Relaxed structures from a DFT study of SiH3 adsorbed on Mo(110) precovered with 10.7 O per nm²

They can include metastable forms and reference structures, such as a clean host or a free molecule. Learned potentials proposed many of the starting structures, and made any amorphous part.

A slab (H3Mo64O12Si), relaxed in rev-vdW-DF2 with the first 32 atoms held:
80
Lattice="10.9074 0 0 -3.6358 10.2836 0 0 0 22.5" pbc="T T F"
Mo 0 0 6
Mo 2.727 0 6
Mo 5.454 0 6
Mo 8.181 0 6
Mo -0.909 2.571 6
Mo 1.818 2.571 6
Mo 4.545 2.571 6
Mo 7.272 2.571 6
Mo -1.818 5.142 6
Mo 0.909 5.142 6
Mo 3.636 5.142 6
Mo 6.363 5.142 6
Mo -2.727 7.713 6
Mo 0 7.713 6
Mo 2.727 7.713 6
Mo 5.454 7.713 6
Mo 0.909 1.285 8.226
Mo 3.636 1.285 8.226
Mo 6.363 1.285 8.226
Mo 9.089 1.285 8.226
Mo 0 3.856 8.226
Mo 2.727 3.856 8.226
Mo 5.454 3.856 8.226
Mo 8.181 3.856 8.226
Mo -0.909 6.427 8.226
Mo 1.818 6.427 8.226
Mo 4.545 6.427 8.226
Mo 7.272 6.427 8.226
Mo -1.818 8.998 8.226
Mo 0.909 8.998 8.226
Mo 3.636 8.998 8.226
Mo 6.363 8.998 8.226
Mo 7.263 2.549 10.436
Mo 0.936 5.12 10.444
Mo 3.674 5.116 10.437
Mo 0.027 7.717 10.444
Mo -0.878 2.557 10.458
Mo 1.845 2.563 10.48
Mo 4.552 2.559 10.479
Mo -1.803 5.128 10.46
Mo 6.408 5.112 10.491
Mo -2.686 7.68 10.508
Mo 2.748 7.696 10.454
Mo 5.504 7.68 10.495
Mo -3.605 10.266 10.473
Mo -0.893 10.282 10.489
Mo 1.829 10.271 10.474
Mo 4.561 10.263 10.462
Mo 9.115 1.114 12.648
Mo 2.065 6.424 12.643
Mo 4.697 6.394 12.646
Mo 3.679 1.214 12.734
Mo 6.398 1.208 12.713
Mo 0.915 1.255 12.738
Mo 8.2 3.634 12.655
Mo 2.716 3.831 12.68
Mo 5.452 3.815 12.741
Mo -0.021 3.857 12.679
Mo -0.661 6.456 12.66
Mo 3.747 8.942 12.713
Mo 6.491 8.911 12.73
Mo -1.702 8.953 12.736
Mo 1.024 8.971 12.719
Mo 7.484 6.31 12.862
H 9.455 2.771 13.739
H 0.641 5.567 13.706
O 2.245 0.329 13.91
O 4.994 0.306 13.93
O 7.719 0.291 13.908
O 10.422 0.307 13.908
O 4.003 2.927 13.888
O 6.773 2.852 13.904
O 1.281 2.955 13.882
O 5.924 5.462 13.895
O -0.372 8.045 13.922
O 2.348 7.983 13.894
O 5.061 7.981 13.875
O 7.796 8.007 13.935
Si -1.789 5.126 14.436
H -1.607 5.006 15.914

A slab (H3Mo64O12Si), relaxed in rev-vdW-DF2 with the first 32 atoms held:
80
Lattice="10.9074 0 0 -3.6358 10.2836 0 0 0 22.5" pbc="T T F"
Mo 0 0 6
Mo 2.727 0 6
Mo 5.454 0 6
Mo 8.181 0 6
Mo -0.909 2.571 6
Mo 1.818 2.571 6
Mo 4.545 2.571 6
Mo 7.272 2.571 6
Mo -1.818 5.142 6
Mo 0.909 5.142 6
Mo 3.636 5.142 6
Mo 6.363 5.142 6
Mo -2.727 7.713 6
Mo 0 7.713 6
Mo 2.727 7.713 6
Mo 5.454 7.713 6
Mo 0.909 1.285 8.226
Mo 3.636 1.285 8.226
Mo 6.363 1.285 8.226
Mo 9.089 1.285 8.226
Mo 0 3.856 8.226
Mo 2.727 3.856 8.226
Mo 5.454 3.856 8.226
Mo 8.181 3.856 8.226
Mo -0.909 6.427 8.226
Mo 1.818 6.427 8.226
Mo 4.545 6.427 8.226
Mo 7.272 6.427 8.226
Mo -1.818 8.998 8.226
Mo 0.909 8.998 8.226
Mo 3.636 8.998 8.226
Mo 6.363 8.998 8.226
Mo 7.27 2.545 10.434
Mo 0.024 7.723 10.434
Mo -0.881 2.56 10.453
Mo 1.838 2.557 10.471
Mo 4.554 2.558 10.484
Mo -1.813 5.138 10.466
Mo 0.929 5.119 10.453
Mo 3.671 5.118 10.475
Mo 6.408 5.112 10.496
Mo -2.683 7.68 10.496
Mo 2.756 7.703 10.457
Mo 5.511 7.673 10.47
Mo -3.602 10.258 10.475
Mo -0.894 10.279 10.484
Mo 1.842 10.266 10.478
Mo 4.564 10.26 10.457
Mo 9.131 1.128 12.636
Mo 1.98 6.441 12.636
Mo 3.702 1.238 12.735
Mo 6.43 1.191 12.707
Mo 0.946 1.291 12.736
Mo 5.518 3.736 12.717
Mo 8.226 3.656 12.67
Mo 2.734 3.82 12.736
Mo 0.006 3.852 12.651
Mo 4.665 6.343 12.657
Mo -0.705 6.451 12.67
Mo 3.787 8.892 12.735
Mo 6.482 8.914 12.656
Mo -1.683 8.978 12.717
Mo 1.02 8.966 12.707
Mo 7.382 6.349 12.884
H 9.453 2.775 13.752
H 0.532 5.588 13.755
O 7.762 0.229 13.89
O 5.029 0.3 13.908
O 10.434 0.279 13.855
O 2.266 0.356 13.904
O 6.804 2.815 13.918
O 4.055 2.887 13.904
O 1.26 2.965 13.921
O 5.905 5.442 13.905
O 3.215 5.496 13.855
O 2.372 8.032 13.89
O 7.744 8.044 13.905
O -0.386 8.072 13.918
Si 9.079 5.149 14.46
H -1.574 4.971 15.922

A slab (H3Mo64O12Si), relaxed in rev-vdW-DF2 with the first 32 atoms held:
80
Lattice="10.9074 0 0 -3.6358 10.2836 0 0 0 22.5" pbc="T T F"
Mo 0 0 6
Mo 2.727 0 6
Mo 5.454 0 6
Mo 8.181 0 6
Mo -0.909 2.571 6
Mo 1.818 2.571 6
Mo 4.545 2.571 6
Mo 7.272 2.571 6
Mo -1.818 5.142 6
Mo 0.909 5.142 6
Mo 3.636 5.142 6
Mo 6.363 5.142 6
Mo -2.727 7.713 6
Mo 0 7.713 6
Mo 2.727 7.713 6
Mo 5.454 7.713 6
Mo 0.909 1.285 8.226
Mo 3.636 1.285 8.226
Mo 6.363 1.285 8.226
Mo 9.089 1.285 8.226
Mo 0 3.856 8.226
Mo 2.727 3.856 8.226
Mo 5.454 3.856 8.226
Mo 8.181 3.856 8.226
Mo -0.909 6.427 8.226
Mo 1.818 6.427 8.226
Mo 4.545 6.427 8.226
Mo 7.272 6.427 8.226
Mo -1.818 8.998 8.226
Mo 0.909 8.998 8.226
Mo 3.636 8.998 8.226
Mo 6.363 8.998 8.226
Mo 7.264 2.556 10.424
Mo 0.032 7.69 10.441
Mo -3.54 10.28 10.45
Mo 1.889 10.268 10.449
Mo 4.618 10.281 10.446
Mo 2.808 0.002 10.46
Mo -0.891 2.567 10.469
Mo 1.842 2.579 10.474
Mo 4.549 2.565 10.452
Mo 0.847 5.13 10.457
Mo 3.606 5.138 10.492
Mo 6.333 5.138 10.525
Mo 9.018 5.148 10.463
Mo -2.676 7.684 10.481
Mo 2.761 7.679 10.463
Mo 5.512 7.677 10.512
Mo -0.087 3.818 12.62
Mo 9.227 1.147 12.659
Mo 1.023 1.237 12.72
Mo 3.782 1.231 12.72
Mo 6.498 1.228 12.702
Mo 5.393 3.728 12.686
Mo 8.138 3.67 12.67
Mo 2.616 3.806 12.676
Mo -1.21 6.337 12.74
Mo 1.49 6.377 12.676
Mo -1.384 9.006 12.663
Mo 1.323 9.023 12.658
Mo 4.064 9.017 12.676
Mo 6.785 8.969 12.66
Mo 4.165 6.372 12.853
Mo 6.915 6.308 13
O 2.779 7.636 13.678
O 0.074 7.707 13.666
O -2.741 7.815 13.706
H 9.389 2.826 13.76
O 5.442 7.839 13.762
O 2.379 0.311 13.907
O 5.118 0.291 13.916
O 7.847 0.316 13.915
O 10.557 0.313 13.907
O 6.709 2.835 13.924
O 1.194 2.942 13.872
O 3.92 2.907 13.883
O 5.429 5.319 13.938
H -1.126 5.888 14.644
Si 8.434 5.067 14.682
H 8.423 4.628 16.11

A slab (H3Mo64O12Si), relaxed in rev-vdW-DF2 with the first 32 atoms held:
80
Lattice="10.9074 0 0 -3.6358 10.2836 0 0 0 22.5" pbc="T T F"
Mo 0 0 6
Mo 2.727 0 6
Mo 5.454 0 6
Mo 8.181 0 6
Mo -0.909 2.571 6
Mo 1.818 2.571 6
Mo 4.545 2.571 6
Mo 7.272 2.571 6
Mo -1.818 5.142 6
Mo 0.909 5.142 6
Mo 3.636 5.142 6
Mo 6.363 5.142 6
Mo -2.727 7.713 6
Mo 0 7.713 6
Mo 2.727 7.713 6
Mo 5.454 7.713 6
Mo 0.909 1.285 8.226
Mo 3.636 1.285 8.226
Mo 6.363 1.285 8.226
Mo 9.089 1.285 8.226
Mo 0 3.856 8.226
Mo 2.727 3.856 8.226
Mo 5.454 3.856 8.226
Mo 8.181 3.856 8.226
Mo -0.909 6.427 8.226
Mo 1.818 6.427 8.226
Mo 4.545 6.427 8.226
Mo 7.272 6.427 8.226
Mo -1.818 8.998 8.226
Mo 0.909 8.998 8.226
Mo 3.636 8.998 8.226
Mo 6.363 8.998 8.226
Mo 7.274 2.543 10.439
Mo 0.026 7.721 10.425
Mo -0.863 2.551 10.463
Mo 1.835 2.555 10.454
Mo 4.547 2.561 10.488
Mo -1.796 5.129 10.464
Mo 0.936 5.118 10.455
Mo 3.661 5.121 10.473
Mo 6.401 5.121 10.51
Mo -2.688 7.688 10.513
Mo 2.75 7.707 10.466
Mo 5.501 7.677 10.496
Mo -3.601 10.264 10.451
Mo -0.893 10.278 10.456
Mo 1.835 10.27 10.464
Mo 4.566 10.265 10.463
Mo 9.146 1.089 12.641
Mo 0.987 1.232 12.728
Mo 6.428 1.22 12.713
Mo 3.701 1.29 12.653
Mo 8.236 3.645 12.664
Mo -0.006 3.815 12.664
Mo 5.537 3.788 12.728
Mo 2.73 3.856 12.736
Mo -0.674 6.426 12.669
Mo 4.673 6.366 12.734
Mo 1.981 6.472 12.652
Mo -1.749 8.932 12.666
Mo 3.725 8.928 12.717
Mo 6.458 8.883 12.721
Mo 0.938 9.03 12.729
Mo 7.444 6.265 12.881
H 9.509 2.755 13.72
H 0.541 5.622 13.785
O 7.739 0.301 13.899
O 10.504 0.287 13.878
O 4.959 0.369 13.897
O 6.83 2.842 13.922
O 1.294 2.886 13.895
O 4.053 2.895 13.874
O 5.944 5.425 13.95
O 3.178 5.501 13.894
O 5.046 7.999 13.91
O 7.793 7.993 13.905
O -0.452 8.083 13.902
O 2.279 8.082 13.894
Si -1.786 5.121 14.461
H -1.559 4.925 15.925

A slab (H3Mo64O12Si), relaxed in rev-vdW-DF2 with the first 32 atoms held:
80
Lattice="10.9074 0 0 -3.6358 10.2836 0 0 0 22.5" pbc="T T F"
Mo 0 0 6
Mo 2.727 0 6
Mo 5.454 0 6
Mo 8.181 0 6
Mo -0.909 2.571 6
Mo 1.818 2.571 6
Mo 4.545 2.571 6
Mo 7.272 2.571 6
Mo -1.818 5.142 6
Mo 0.909 5.142 6
Mo 3.636 5.142 6
Mo 6.363 5.142 6
Mo -2.727 7.713 6
Mo 0 7.713 6
Mo 2.727 7.713 6
Mo 5.454 7.713 6
Mo 0.909 1.285 8.226
Mo 3.636 1.285 8.226
Mo 6.363 1.285 8.226
Mo 9.089 1.285 8.226
Mo 0 3.856 8.226
Mo 2.727 3.856 8.226
Mo 5.454 3.856 8.226
Mo 8.181 3.856 8.226
Mo -0.909 6.427 8.226
Mo 1.818 6.427 8.226
Mo 4.545 6.427 8.226
Mo 7.272 6.427 8.226
Mo -1.818 8.998 8.226
Mo 0.909 8.998 8.226
Mo 3.636 8.998 8.226
Mo 6.363 8.998 8.226
Mo 7.272 2.542 10.434
Mo -1.8 5.127 10.423
Mo 0.024 7.716 10.428
Mo -0.879 2.562 10.46
Mo 1.831 2.561 10.467
Mo 4.544 2.562 10.487
Mo 0.925 5.129 10.469
Mo 3.663 5.122 10.47
Mo 6.403 5.117 10.505
Mo -2.685 7.681 10.467
Mo 2.753 7.701 10.477
Mo 5.517 7.675 10.501
Mo -3.609 10.262 10.457
Mo -0.9 10.28 10.489
Mo 1.834 10.272 10.472
Mo 4.575 10.26 10.483
Mo 9.129 1.113 12.64
Mo 8.233 3.647 12.649
Mo 0.029 3.849 12.625
Mo 1.971 6.462 12.648
Mo 6.423 1.196 12.722
Mo 0.913 1.282 12.733
Mo 3.702 1.265 12.733
Mo 5.515 3.743 12.729
Mo 2.739 3.864 12.745
Mo 4.665 6.343 12.736
Mo -0.784 6.486 12.663
Mo 6.548 8.843 12.741
Mo 3.77 8.905 12.728
Mo -1.71 8.991 12.663
Mo 1.023 8.999 12.71
Mo 7.415 6.256 12.776
O 10.448 0.24 13.87
O 2.245 0.327 13.872
O 5.015 0.332 13.927
O 7.763 0.271 13.893
O 6.825 2.823 13.918
O 4.058 2.916 13.917
O 1.269 2.957 13.891
O 5.973 5.424 13.918
O 3.17 5.502 13.901
O 5.125 7.973 13.905
O -0.422 8.098 13.887
O 2.318 8.052 13.899
H 9.446 3.44 14.105
H -0.112 5.418 14.097
Si 9.066 5.151 14.512
H -1.68 5.015 15.989

A slab (Mo64O12), relaxed in rev-vdW-DF2 with the first 32 atoms held:
76
Lattice="10.9074 0 0 -3.6358 10.2836 0 0 0 22.5" pbc="T T F"
Mo 0 0 6
Mo 2.727 0 6
Mo 5.454 0 6
Mo 8.181 0 6
Mo -0.909 2.571 6
Mo 1.818 2.571 6
Mo 4.545 2.571 6
Mo 7.272 2.571 6
Mo -1.818 5.142 6
Mo 0.909 5.142 6
Mo 3.636 5.142 6
Mo 6.363 5.142 6
Mo -2.727 7.713 6
Mo 0 7.713 6
Mo 2.727 7.713 6
Mo 5.454 7.713 6
Mo 0.909 1.285 8.226
Mo 3.636 1.285 8.226
Mo 6.363 1.285 8.226
Mo 9.089 1.285 8.226
Mo 0 3.856 8.226
Mo 2.727 3.856 8.226
Mo 5.454 3.856 8.226
Mo 8.181 3.856 8.226
Mo -0.909 6.427 8.226
Mo 1.818 6.427 8.226
Mo 4.545 6.427 8.226
Mo 7.272 6.427 8.226
Mo -1.818 8.998 8.226
Mo 0.909 8.998 8.226
Mo 3.636 8.998 8.226
Mo 6.363 8.998 8.226
Mo -1.795 5.123 10.411
Mo -2.688 7.688 10.445
Mo -0.88 2.567 10.457
Mo 1.845 2.552 10.46
Mo 4.553 2.564 10.489
Mo 7.293 2.567 10.473
Mo 0.926 5.122 10.469
Mo 3.662 5.121 10.476
Mo 6.4 5.13 10.489
Mo 0.016 7.688 10.464
Mo 2.745 7.697 10.483
Mo 5.499 7.689 10.481
Mo -3.607 10.268 10.464
Mo -0.898 10.272 10.49
Mo 1.833 10.275 10.483
Mo 4.573 10.272 10.489
Mo 9.127 1.17 12.649
Mo -0.01 3.874 12.583
Mo 7.422 6.302 12.645
Mo 6.414 1.182 12.737
Mo 0.899 1.284 12.741
Mo 3.694 1.263 12.739
Mo 5.509 3.734 12.732
Mo 8.263 3.7 12.664
Mo 4.658 6.338 12.732
Mo -0.854 6.422 12.668
Mo 1.952 6.454 12.656
Mo 3.763 8.903 12.727
Mo 6.543 8.857 12.724
Mo -1.709 8.987 12.659
Mo 1.018 8.993 12.725
Mo 2.732 3.871 12.754
O 6.085 5.419 13.844
O 10.437 0.241 13.861
O 2.234 0.308 13.873
O 5.007 0.327 13.942
O 7.774 0.269 13.885
O 6.918 2.839 13.889
O 4.064 2.917 13.919
O 1.23 2.983 13.862
O 3.183 5.502 13.903
O -0.431 7.975 13.86
O 2.319 8.04 13.9
O 5.126 7.966 13.889
